Crystal record: BeCuAgGeSe4 (I-4)

This crystal was derived from BeCu2GeSe4 (I-42m; itself a constructed crystal) by replacing 50% of the Cu by Ag in an ordered pattern.

Structure relaxed by r2SCAN in our DFT code. Relaxed separately: the hybrid HSE06 (our DFT code), PBEsol (our DFT code) and the machine-learned potential PET-OMat-S.

Computing times, on virtual CPUs of a shared AMD EPYC server
Method | k-points | One run
r2SCAN (our DFT code) | 9×9×9 | 3.8 min on 1 CPU
PBEsol (our DFT code) | 9×9×9 | 2.4 min on 1 CPU
r2SCAN+rVV10 (our DFT code) | 9×9×9 | 2 min on 1 CPU
HSE06 (our DFT code) | 9×9×9 | 2.2 min on 16 CPUs
HISS (our DFT code) | 9×9×9 | 1.7 min on 16 CPUs
PET-OMat-S | n/a | under 1 s on 1 CPU
One run is the wall time to compute the 8-atom cell from scratch, at fixed geometry with those k-points, plus any analysis of its bands, orbitals and charges, which differs between methods.

Tetragonal, I-4 (No. 82), with a = 5.429 Å, c = 11.780 Å
Be 2a (0, 0, 0)
Ag 2d (1/2, 0, 1/4)
Cu 2c (0, 1/2, 1/4)
Ge 2b (0, 0, 1/2)
Se 8g (0.246, 0.276, 0.3853)

Be has 4 Se at 2.28 Å; Cu has 4 Se at 2.41 Å; Ag has 4 Se at 2.59 Å.

Property | r2SCAN | HSE06 | PBEsol | PET-OMat-S
Band gap (eV) | 0.06 | 0.81 | 0.00 | n/a
Formation energy (eV/atom) | −0.377 | −0.420 | −0.290 | −0.318
Volume per atom (Å³) | 21.70 | 21.82 | 21.24 | 22.31
Bulk modulus (GPa) | n/a | n/a | 67 | 58
Harmonic-mean electron mass (m_e) | n/a | 0.145 | n/a | n/a
Harmonic-mean hole mass (m_e) | n/a | 0.28 | n/a | n/a
Shear modulus (GPa) | n/a | n/a | 25 | 24
Debye temperature from elasticity (K) | n/a | n/a | 254 | 252

The r2SCAN gap is so narrow that the bands may be crossed or inverted. The hybrid HISS in our DFT code disagrees on the band gap, giving 1.33 eV. BLYP in the program VASP disagrees on the volume per atom, giving 23.88 Å³.

At 0 K, r2SCAN finds no imaginary vibration at the zone centre. Its r2SCAN energy of mixing from BeCu2GeSe4 and BeAg2GeSe4 in the I-42m structure is +16 meV/atom.